Relaxed surfaces of KC12Nb24O8 (P-3m1)

Miller indices refer to the conventional cell with roughly a = 6.3 Å, c = 19.0 Å. A slab's termination, or an adsorbate's site, needn't be the most stable one. Unless it was free, the lattice is the bulk crystal's, which may come from another functional.

A (0001) slab (24 C, 2 K, 48 Nb and 16 O atoms), relaxed in r2SCAN:
90
Lattice="6.2642 0 0 0 10.8499 0 0 0 34.641" pbc="T T F"
K 0 0.003 8.057
O 0 1.781 9.99
O 3.132 1.795 10.021
O 1.564 4.517 10.021
O 4.7 4.517 10.021
O 3.132 7.248 10.016
O 0 7.25 10.017
O 1.549 9.962 9.986
O 4.715 9.962 9.986
Nb 1.577 0.915 11.143
Nb 4.687 0.915 11.143
Nb 0 3.616 11.096
Nb 3.132 3.617 11.099
Nb 1.567 6.329 11.087
Nb 4.698 6.329 11.087
Nb 0 9.033 11.135
Nb 3.132 9.049 11.094
C 0 0.003 12.386
C 1.566 2.72 12.373
C 4.698 2.72 12.373
C 0 5.425 12.354
C 3.132 5.427 12.355
C 1.572 8.137 12.364
C 4.692 8.137 12.364
C 3.132 10.848 12.384
Nb 0 1.813 13.572
Nb 3.132 1.813 13.571
Nb 1.566 4.524 13.555
Nb 4.698 4.524 13.555
Nb 0 7.232 13.555
Nb 3.132 7.235 13.551
Nb 1.568 9.945 13.569
Nb 4.696 9.945 13.569
Nb 1.566 0.904 16.088
Nb 4.698 0.904 16.088
Nb 0 3.618 16.082
Nb 3.132 3.618 16.083
Nb 1.566 6.331 16.082
Nb 4.698 6.331 16.082
Nb 0 9.041 16.086
Nb 3.132 9.041 16.086
C 1.566 2.712 17.321
C 4.698 2.712 17.321
C 0 5.426 17.317
C 3.132 5.426 17.318
C 1.566 8.137 17.321
C 4.698 8.137 17.321
C 0 10.849 17.323
C 3.132 10.848 17.324
Nb 0 1.807 18.558
Nb 3.132 1.807 18.559
Nb 1.566 4.521 18.553
Nb 4.698 4.521 18.553
Nb 0 7.234 18.555
Nb 3.132 7.234 18.555
Nb 1.566 9.944 18.559
Nb 4.698 9.944 18.559
Nb 1.566 0.901 21.086
Nb 4.698 0.901 21.086
Nb 0 3.612 21.07
Nb 3.132 3.612 21.069
Nb 1.564 6.33 21.072
Nb 4.7 6.33 21.072
Nb 0 9.04 21.09
Nb 3.132 9.043 21.086
C 3.132 0 22.287
C 1.566 2.705 22.268
C 4.698 2.705 22.268
C 0 5.427 22.257
C 3.132 5.422 22.255
C 1.56 8.138 22.277
C 4.704 8.138 22.277
C 0 10.848 22.286
Nb 0 1.808 23.542
Nb 3.132 1.809 23.545
Nb 1.555 4.51 23.498
Nb 4.709 4.51 23.498
Nb 0 7.226 23.547
Nb 3.132 7.242 23.506
Nb 1.565 9.946 23.554
Nb 4.699 9.946 23.554
O 1.568 0.908 24.62
O 4.696 0.908 24.62
O 0 3.63 24.62
O 0 9.027 24.625
O 3.132 9.024 24.624
O 3.132 3.644 24.651
O 1.583 6.313 24.655
O 4.681 6.313 24.655
K 3.132 5.422 26.584

A (01-12) slab (36 C, 3 K, 72 Nb and 24 O atoms), relaxed in r2SCAN with the first 45 atoms held:
135
Lattice="6.2642 0 0 0 21.95 0 0 0 27.9917" pbc="T T F"
Nb 1.564 5.5 12.533
Nb 4.7 5.5 12.533
O 0 14.7 12.526
O 3.132 14.714 12.496
Nb 0 21.77 12.644
Nb 3.132 21.769 12.645
C 0 6.985 12.724
C 3.132 6.984 12.731
Nb 1.572 16.109 12.738
Nb 4.692 16.109 12.738
C 1.566 1.341 12.819
C 4.698 1.341 12.819
Nb 1.56 8.522 12.901
Nb 4.705 8.522 12.901
C 0 17.647 12.908
C 3.132 17.646 12.915
Nb 0 2.863 12.994
Nb 3.132 2.862 12.995
O 0 9.917 13.143
O 3.132 9.932 13.113
Nb 1.568 19.131 13.106
Nb 4.696 19.131 13.106
Nb 0 6.842 14.892
Nb 3.132 6.843 14.894
O 1.55 16.027 14.859
O 4.715 16.027 14.859
Nb 1.566 1.16 15.002
Nb 4.698 1.16 15.002
C 1.571 8.33 15.089
C 4.693 8.33 15.089
Nb 3.132 17.424 15.115
Nb 0 17.456 15.106
C 0 2.682 15.177
C 3.132 2.682 15.177
Nb 0 9.857 15.249
Nb 3.132 9.889 15.24
K 0 13.657 15.177
C 1.571 18.983 15.266
C 4.693 18.983 15.266
Nb 1.566 4.203 15.353
Nb 4.698 4.203 15.353
O 1.55 11.287 15.496
O 4.715 11.287 15.496
Nb 0 20.471 15.463
Nb 3.132 20.47 15.461
O 0 12.547 7.341
Nb 1.566 2.777 7.959
Nb 4.698 2.777 7.959
C 0 4.206 7.952
C 3.132 4.206 7.951
C 3.132 14.928 7.991
C 1.56 20.566 7.985
C 4.704 20.566 7.985
O 3.132 12.164 8.055
Nb 0 19.094 8.071
Nb 3.132 19.105 8.109
Nb 1.589 13.412 8.151
Nb 4.675 13.412 8.151
C 0 15.052 8.213
Nb 0 0.089 8.315
Nb 3.132 0.088 8.309
Nb 1.567 5.726 8.317
Nb 4.697 5.726 8.317
O 0 7.151 8.424
O 3.132 7.152 8.427
Nb 1.584 16.387 8.422
Nb 4.68 16.387 8.422
O 1.573 13.319 10.109
O 4.691 13.319 10.109
Nb 0 4.112 10.24
Nb 3.132 4.11 10.242
Nb 1.568 20.421 10.307
Nb 4.697 20.421 10.307
C 1.561 5.608 10.393
C 4.703 5.608 10.393
Nb 0 14.796 10.42
Nb 3.132 14.835 10.378
C 0 -0.002 10.471
C 3.132 -0.001 10.469
Nb 0 7.186 10.509
Nb 3.132 7.156 10.515
K 3.132 10.969 10.546
C 1.554 16.33 10.544
C 4.71 16.33 10.544
Nb 1.566 1.515 10.622
Nb 4.698 1.515 10.622
Nb 0 17.812 10.736
O 1.583 8.579 10.77
O 4.681 8.579 10.77
Nb 3.132 17.794 10.764
O 0 17.42 17.228
Nb 1.566 8.172 17.25
Nb 4.699 8.172 17.25
O 3.132 17.402 17.252
Nb 0 2.511 17.378
Nb 3.132 2.512 17.378
C 3.132 9.639 17.443
C 1.566 4.03 17.528
C 4.698 4.03 17.528
C 0 9.64 17.453
Nb 1.558 18.812 17.468
Nb 4.706 18.812 17.468
Nb 1.57 11.142 17.6
Nb 4.694 11.142 17.6
C 0 20.369 17.6
C 3.132 20.369 17.599
Nb 0 5.56 17.696
Nb 3.132 5.562 17.696
O 3.132 12.615 17.837
O 0 12.653 17.824
Nb 1.564 21.86 17.757
Nb 4.7 21.86 17.757
Nb 0 9.613 19.581
Nb 3.132 9.58 19.574
O 1.586 18.777 19.586
O 4.678 18.777 19.586
Nb 1.567 3.938 19.687
Nb 4.698 3.938 19.687
K 3.132 16.096 19.678
Nb 0 20.234 19.681
Nb 3.132 20.246 19.675
Nb 3.132 12.52 19.777
Nb 0 12.655 19.771
Nb 1.565 6.885 19.922
Nb 4.699 6.885 19.922
C 1.563 11.044 19.897
C 4.702 11.044 19.897
Nb 0 1.239 20.035
Nb 3.132 1.241 20.033
C 0 5.418 20.011
C 3.132 5.419 20.013
C 1.564 21.753 20.047
C 4.7 21.753 20.047
O 1.564 13.816 20.184
O 4.7 13.816 20.184

A (01-13) slab (36 C, 3 K, 72 Nb and 24 O atoms), relaxed in r2SCAN with the first 61 atoms held:
135
Lattice="6.2642 0 0 -3.1321 25.0789 0 0 0 28.5111" pbc="T T F"
Nb 0 10.582 11.934
Nb 3.132 10.611 11.919
O 1.55 12.032 11.907
O 4.715 12.032 11.907
C 1.571 9.052 12.064
C 4.693 9.052 12.064
Nb 0 7.553 12.15
Nb 3.132 7.554 12.152
Nb -1.564 22.808 12.212
Nb 1.564 22.808 12.212
C 0 21.313 12.304
C 3.132 21.313 12.297
O 0 18.355 12.444
Nb -1.56 19.771 12.42
Nb 1.56 19.771 12.42
O 3.132 18.346 12.476
Nb 1.566 5.047 13.099
Nb 4.698 5.047 13.099
C 0 3.52 13.213
C 3.132 3.52 13.213
Nb 1.566 1.994 13.327
Nb 4.698 1.994 13.327
O 0 13.774 13.95
Nb 1.572 12.349 14.006
Nb 4.692 12.349 14.006
O 3.132 13.765 13.982
C 0 10.807 14.128
C 3.132 10.806 14.121
Nb 1.568 9.312 14.213
Nb 4.696 9.312 14.213
Nb 0 24.566 14.274
Nb 3.132 24.567 14.275
C -1.561 23.068 14.362
C 1.561 23.068 14.362
O -1.583 20.088 14.518
O 1.583 20.088 14.518
Nb 0 21.509 14.507
Nb 3.132 21.538 14.492
Nb 0 6.808 15.163
Nb 3.132 6.808 15.162
C 1.566 5.281 15.277
C 4.698 5.281 15.277
K 3.132 17.82 15.277
Nb 0 3.753 15.391
Nb 3.132 3.754 15.39
Nb 0 14.131 16.046
O -1.583 15.552 16.035
O 1.583 15.552 16.035
Nb 3.132 14.102 16.061
C -1.561 12.572 16.191
C 1.561 12.572 16.191
Nb 1.564 1.249 16.34
Nb 4.7 1.249 16.34
Nb 0 11.075 16.28
Nb 3.132 11.073 16.278
C 0 24.833 16.425
C 3.132 24.834 16.432
Nb -1.572 23.291 16.547
Nb 1.572 23.291 16.547
O 0 21.867 16.604
O 3.132 21.875 16.571
O 1.567 8.383 7.808
O 4.698 8.383 7.808
C 1.566 5.404 7.901
C 4.698 5.404 7.901
Nb 0 6.967 7.972
Nb 3.132 6.967 7.972
Nb 0 4.002 8.175
Nb 3.132 4.002 8.176
Nb 1.567 1.426 9.027
Nb 4.698 1.426 9.027
C 0 24.99 8.986
C 3.132 24.991 8.987
Nb -1.567 23.567 9.35
Nb 1.567 23.567 9.35
Nb 1.565 8.816 9.848
Nb 4.699 8.816 9.848
O 0 10.208 9.853
O 3.132 10.208 9.851
C 0 7.248 10.03
C 3.132 7.248 10.03
C -1.575 19.489 10.134
C 1.575 19.489 10.134
Nb 1.566 5.744 10.166
Nb 4.698 5.744 10.166
Nb 0 20.974 10.203
Nb 3.132 20.962 10.2
O -1.552 16.714 10.369
O 1.552 16.714 10.369
Nb 0 18.028 10.514
Nb 3.132 17.964 10.541
Nb 0 3.267 11.023
Nb 3.132 3.266 11.023
C 1.566 1.747 11.162
C 4.698 1.747 11.162
K 0 14.461 11.166
Nb 0 0.209 11.286
Nb 3.132 0.209 11.287
Nb 1.566 8.58 17.199
Nb 4.698 8.58 17.199
C 0 7.047 17.33
C 3.132 7.047 17.33
Nb 1.566 5.527 17.468
Nb 4.698 5.527 17.468
O 3.132 17.131 17.884
Nb -1.573 15.863 17.999
Nb 1.573 15.863 17.999
Nb 0 3.039 18.331
Nb 3.132 3.04 18.328
Nb -1.584 12.909 18.289
Nb 1.584 12.909 18.289
C 0 14.276 18.281
C 3.132 14.419 18.433
C 1.56 1.544 18.462
C 4.704 1.544 18.462
Nb 3.132 0.007 18.632
O 0 16.952 18.603
Nb 3.132 25.052 18.644
O -1.544 23.612 18.664
O 1.544 23.612 18.664
Nb 0 10.305 19.133
Nb 3.132 10.293 19.118
K 0 21.415 19.197
Nb 0 7.366 19.465
Nb 3.132 7.37 19.467
C 1.56 8.877 19.505
C 4.704 8.877 19.505
Nb 1.566 4.786 20.315
Nb 4.698 4.786 20.315
Nb 1.567 1.822 20.524
Nb 4.698 1.822 20.524
C 0 3.383 20.597
C 3.132 3.382 20.598
O 0 0.395 20.694
O 3.132 0.392 20.692

A (01-13) slab (36 C, 3 K, 72 Nb and 24 O atoms), relaxed in r2SCAN with the first 57 atoms held:
135
Lattice="6.2642 0 0 -3.1321 25.0789 0 0 0 29.2695" pbc="T T F"
Nb 0 7.091 12.677
Nb 3.132 7.061 12.692
O 1.583 8.511 12.666
O 4.682 8.511 12.666
C 1.561 5.531 12.822
C 4.703 5.531 12.822
Nb 0 4.034 12.91
Nb 3.132 4.032 12.909
Nb -1.568 19.287 12.971
Nb 1.568 19.287 12.971
C 0 17.792 13.056
C 3.132 17.793 13.063
O 0 14.826 13.235
O 3.132 14.834 13.202
Nb -1.572 16.25 13.178
Nb 1.572 16.25 13.178
Nb 1.566 1.527 13.857
Nb 4.698 1.527 13.857
C 0 0 13.971
C 3.132 0 13.971
Nb -1.566 23.552 14.085
Nb 1.566 23.552 14.085
O 0 10.245 14.74
O 3.132 10.253 14.708
Nb 1.56 8.829 14.764
Nb 4.705 8.829 14.764
C 0 7.286 14.88
C 3.132 7.286 14.887
Nb 1.564 5.792 14.972
Nb 4.7 5.792 14.972
Nb 0 21.047 15.034
Nb 3.132 21.045 15.032
C -1.571 19.548 15.12
C 1.571 19.548 15.12
O -1.55 16.568 15.277
O 1.55 16.568 15.277
Nb 0 18.018 15.25
Nb 3.132 17.988 15.266
Nb 0 3.288 15.92
Nb 3.132 3.287 15.921
C 1.566 1.76 16.035
C 4.698 1.76 16.035
K 0 14.3 16.035
Nb 0 0.233 16.149
Nb 3.132 0.233 16.15
Nb 0 10.582 16.82
Nb 3.132 10.611 16.804
O 1.55 12.032 16.793
O 4.715 12.032 16.793
C 1.571 9.052 16.95
C 4.693 9.052 16.95
Nb 0 7.553 17.036
Nb 3.132 7.554 17.038
Nb -1.564 22.808 17.098
Nb 1.564 22.808 17.098
C 0 21.313 17.19
C 3.132 21.313 17.183
K 0 7.027 8.02
O 1.543 4.925 8.511
O 4.721 4.925 8.511
C 1.569 1.901 8.647
C 4.695 1.901 8.647
Nb 0 3.434 8.734
Nb 3.132 3.46 8.722
Nb 0 0.489 8.938
Nb 3.132 0.493 8.938
C 0 21.471 9.745
C 3.132 21.471 9.743
Nb -1.566 22.984 9.781
Nb 1.566 22.984 9.781
Nb -1.565 20.048 10.114
Nb 1.565 20.048 10.114
Nb 1.58 5.267 10.643
Nb 4.684 5.267 10.643
O 0 6.712 10.563
O 3.132 6.696 10.586
C 0 3.722 10.796
C 3.132 3.718 10.793
Nb 1.568 2.233 10.921
Nb 4.696 2.233 10.921
C -1.557 15.971 10.886
C 1.557 15.971 10.886
Nb 0 17.441 10.956
Nb 3.132 17.457 10.957
O -1.576 13.19 11.107
O 1.576 13.19 11.107
Nb 0 14.447 11.298
Nb 3.132 14.525 11.267
Nb 0 24.825 11.778
Nb 3.132 24.825 11.778
C -1.566 23.306 11.918
C 1.566 23.306 11.918
Nb 0 21.768 12.048
Nb 3.132 21.769 12.047
K 3.132 11.056 12.091
O 0 18.367 17.326
O 3.132 18.368 17.33
Nb -1.566 19.763 17.322
Nb 1.566 19.763 17.322
Nb 1.565 5.06 17.958
Nb 4.699 5.06 17.958
C 0 3.528 18.088
C 3.132 3.528 18.087
Nb 1.566 2.009 18.225
Nb 4.698 2.009 18.225
O 0 13.587 18.586
Nb 1.548 12.352 18.763
Nb 4.716 12.352 18.763
Nb 1.546 9.389 19.045
Nb 4.719 9.389 19.045
C 3.132 10.73 19.016
Nb 0 24.618 19.084
Nb 3.132 24.618 19.083
C 0 10.901 19.202
C -1.566 23.114 19.219
C 1.566 23.114 19.219
O 3.132 13.343 19.418
O -1.567 20.164 19.394
O 1.567 20.164 19.394
Nb 0 21.544 19.403
Nb 3.132 21.544 19.4
Nb 0 6.772 19.875
Nb 3.132 6.785 19.891
Nb 3.132 3.849 20.221
Nb 0 3.852 20.224
C 1.572 5.358 20.263
C 4.693 5.358 20.263
Nb 1.566 1.276 21.077
Nb 4.698 1.276 21.077
Nb -1.567 23.391 21.278
Nb 1.567 23.391 21.278
C 0 24.954 21.348
C 3.132 24.954 21.349
O 0 21.979 21.442
O 3.132 21.978 21.44

A (01-11) slab (24 C, 2 K, 48 Nb and 16 O atoms), relaxed in r2SCAN with the first 34 atoms held:
90
Lattice="6.2642 0 0 -3.1321 19.8372 0 0 0 26.2722" pbc="T T F"
O -1.583 13.038 11.175
O 1.583 13.038 11.175
Nb 0 2.178 11.452
Nb 3.132 2.178 11.453
Nb 1.564 4.85 11.632
Nb 4.7 4.85 11.632
Nb 0 14.335 11.756
Nb 3.132 14.368 11.754
C 0 6.247 12.17
C 3.132 6.245 12.176
C -1.561 15.813 12.273
C 1.561 15.813 12.273
Nb 1.56 7.698 12.707
Nb 4.705 7.698 12.707
Nb 0 17.212 12.816
Nb 3.132 17.212 12.818
Nb 1.566 0.048 12.998
Nb 4.698 0.048 12.998
O 3.132 9.017 13.248
O 0 8.996 13.274
C 0 1.484 13.53
C 3.132 1.484 13.53
O 0 13.788 13.811
O 3.132 13.809 13.786
Nb 1.566 2.919 14.061
Nb 4.698 2.919 14.061
Nb 0 5.592 14.242
Nb 3.132 5.593 14.244
Nb -1.572 15.106 14.353
Nb 1.572 15.106 14.353
C 1.571 6.991 14.787
C 4.693 6.991 14.787
C 0 16.56 14.883
C 3.132 16.557 14.89
Nb -1.572 18.459 8.037
Nb 1.572 18.459 8.037
C 0 0.023 8.206
C 3.132 0.019 8.203
O 0 13.002 8.205
Nb 1.568 1.361 8.868
Nb 4.696 1.361 8.868
O 3.132 12.326 8.918
Nb 0 4.079 9.164
Nb 3.132 4.078 9.154
Nb -1.604 13.561 9.248
Nb 1.604 13.561 9.248
C 1.563 5.489 9.441
C 4.701 5.489 9.441
C 3.132 15.04 9.466
C 0 15.112 9.759
Nb 0 6.878 10.183
Nb 3.132 6.852 10.179
Nb -1.579 16.405 10.195
Nb 1.579 16.405 10.195
Nb 0 19.112 10.42
Nb 3.132 19.121 10.419
O 1.585 8.259 10.655
O 4.68 8.259 10.655
C 1.569 0.752 10.941
C 4.695 0.752 10.941
K 3.132 10.629 11.065
Nb 0 8.398 15.315
Nb 3.132 8.446 15.282
Nb -1.566 17.99 15.364
Nb 1.566 17.99 15.364
Nb 0 0.865 15.69
Nb 3.132 0.869 15.682
O 1.562 9.808 15.916
O 4.702 9.808 15.916
K 0 12.183 16.026
C 1.571 2.29 16.244
C 4.693 2.29 16.244
O -1.547 14.572 16.407
O 1.547 14.572 16.407
Nb 0 3.715 16.531
Nb 3.132 3.723 16.556
Nb 1.547 6.421 16.836
Nb 4.718 6.421 16.836
Nb 0 15.986 16.865
Nb 3.132 15.966 16.867
C 3.132 7.672 17.353
C 0 7.741 17.606
C -1.569 17.345 17.584
C 1.569 17.345 17.584
Nb 1.545 9.248 17.801
Nb 4.72 9.248 17.801
Nb 0 18.717 17.781
Nb 3.132 18.71 17.791
O 0 10.448 18.187
O 3.132 9.891 18.811

A (01-11) slab (48 C, 4 K, 96 Nb and 32 O atoms), relaxed in r2SCAN:
180
Lattice="6.2642 0 0 0 39.6744 0 0 0 25.9963" pbc="T T F"
C 0 0.13 7.707
C 3.132 0.123 7.707
O 0 12.976 7.745
O 3.132 32.604 7.722
Nb 1.568 1.366 8.032
Nb 4.696 1.366 8.032
O 3.132 12.427 8.35
O 0 32.112 8.317
Nb 0 4.103 8.58
Nb 3.132 4.106 8.562
Nb 1.568 21.374 8.622
Nb 4.696 21.374 8.622
Nb 1.592 13.628 8.74
Nb 4.672 13.628 8.74
Nb 1.542 33.319 8.673
Nb 4.722 33.319 8.673
Nb 0 23.784 8.809
Nb 3.132 23.786 8.819
C 0 34.835 8.826
C 1.564 5.505 8.876
C 4.7 5.505 8.876
C 3.132 15.135 8.935
C 1.568 25.219 9.099
C 4.696 25.219 9.099
C 3.132 34.913 9.057
C 0 15.205 9.189
Nb 3.132 38.955 9.548
Nb 3.132 6.83 9.647
Nb 0 6.854 9.649
Nb 1.549 36.184 9.554
Nb 4.715 36.184 9.554
Nb 0 38.968 9.55
Nb 1.583 16.463 9.707
Nb 4.681 16.463 9.707
Nb 0 26.582 9.82
Nb 3.132 26.608 9.822
Nb 0 19.165 10.046
C 1.57 0.703 10.107
C 4.695 0.703 10.107
O 1.583 8.234 10.14
O 4.681 8.234 10.14
Nb 3.132 19.168 10.066
O 1.549 27.985 10.237
O 4.715 27.985 10.237
K 3.132 10.652 10.534
O 1.571 13.066 10.62
O 4.694 13.066 10.62
C 1.563 20.573 10.582
C 4.701 20.573 10.582
K 0 30.425 10.583
O 1.56 32.824 10.568
O 4.704 32.824 10.568
Nb 0 2.156 10.671
Nb 3.132 2.16 10.665
Nb 1.564 4.808 11.09
Nb 4.7 4.808 11.09
Nb 0 21.987 11.148
Nb 0 34.262 11.116
Nb 3.132 14.48 11.215
Nb 3.132 21.984 11.151
Nb 3.132 34.215 11.156
Nb 0 14.431 11.26
Nb 1.565 24.579 11.31
Nb 4.699 24.579 11.31
C 0 6.191 11.639
C 3.132 6.19 11.645
C 1.577 35.686 11.61
C 4.687 35.686 11.61
C 1.555 15.892 11.749
C 4.709 15.892 11.749
C 0 25.984 11.825
C 3.132 25.985 11.817
Nb 0 37.085 12.124
Nb 3.132 37.101 12.109
Nb 1.566 0.053 12.229
Nb 4.699 0.053 12.229
Nb 1.551 7.66 12.176
Nb 4.713 7.66 12.176
Nb 0 17.291 12.296
Nb 3.132 17.273 12.304
Nb 1.579 27.469 12.306
Nb 4.685 27.469 12.306
C 0 1.473 12.744
C 3.132 1.472 12.744
O 0 8.953 12.737
O 3.132 8.976 12.698
Nb 1.566 19.924 12.674
Nb 4.699 19.924 12.674
O 0 28.808 12.782
O 3.132 28.783 12.82
O 0 33.696 13.176
O 3.132 33.671 13.215
Nb 1.566 2.881 13.322
Nb 4.698 2.881 13.322
O 0 13.828 13.298
O 3.132 13.851 13.259
C 0 21.333 13.252
C 3.132 21.332 13.252
Nb 0 5.531 13.692
Nb 3.132 5.513 13.701
Nb 1.553 35.01 13.69
Nb 4.711 35.01 13.69
Nb 1.581 15.145 13.821
Nb 4.683 15.145 13.821
Nb 1.567 22.752 13.767
Nb 4.698 22.752 13.767
Nb 0 25.378 13.887
Nb 3.132 25.394 13.872
C 1.577 6.912 14.247
C 4.687 6.912 14.247
C 0 36.494 14.18
C 3.132 36.495 14.171
C 0 16.615 14.351
C 3.132 16.613 14.358
C 1.555 26.793 14.386
C 4.709 26.793 14.386
Nb 3.132 8.374 14.736
Nb 1.567 37.9 14.687
Nb 4.698 37.9 14.687
Nb 0 0.82 14.845
Nb 3.132 0.817 14.848
Nb 0 8.324 14.782
Nb 0 28.264 14.84
Nb 1.568 17.997 14.906
Nb 4.696 17.997 14.906
Nb 3.132 28.217 14.88
Nb 0 20.644 15.331
Nb 3.132 20.648 15.325
C 1.569 2.232 15.415
C 4.695 2.232 15.415
O 1.561 9.738 15.376
O 4.703 9.738 15.376
O 1.572 29.654 15.428
O 4.692 29.654 15.428
K 3.132 32.054 15.413
K 0 12.152 15.463
O 1.583 34.494 15.76
O 4.681 34.494 15.76
Nb 0 3.636 15.931
Nb 3.132 3.639 15.95
O 1.549 14.57 15.856
O 4.715 14.57 15.856
C 1.563 22.101 15.889
C 4.702 22.101 15.889
Nb 0 35.871 16.174
Nb 3.132 35.896 16.176
Nb 1.549 6.341 16.289
Nb 4.715 6.341 16.289
Nb 0 15.974 16.349
Nb 3.132 15.95 16.347
Nb 0 23.524 16.448
Nb 3.132 23.511 16.446
Nb 1.583 26.295 16.442
Nb 4.681 26.295 16.442
C 3.132 7.599 16.807
C 0 27.566 16.939
C 1.564 37.26 16.897
C 4.7 37.26 16.897
C 0 7.669 17.061
C 1.568 17.3 17.121
C 4.696 17.3 17.121
C 3.132 27.644 17.17
Nb 0 38.693 17.177
Nb 3.132 38.695 17.187
Nb 1.54 9.176 17.256
Nb 4.724 9.176 17.256
Nb 1.59 29.16 17.324
Nb 4.674 29.16 17.324
Nb 1.564 1.43 17.374
Nb 4.7 1.43 17.374
Nb 0 18.698 17.434
Nb 3.132 18.701 17.416
O 0 10.377 17.647
O 3.132 30.367 17.68
Nb 1.564 21.439 17.965
Nb 4.7 21.439 17.965
O 3.132 9.828 18.251
C 0 22.681 18.289
C 3.132 22.674 18.289
O 0 29.875 18.274
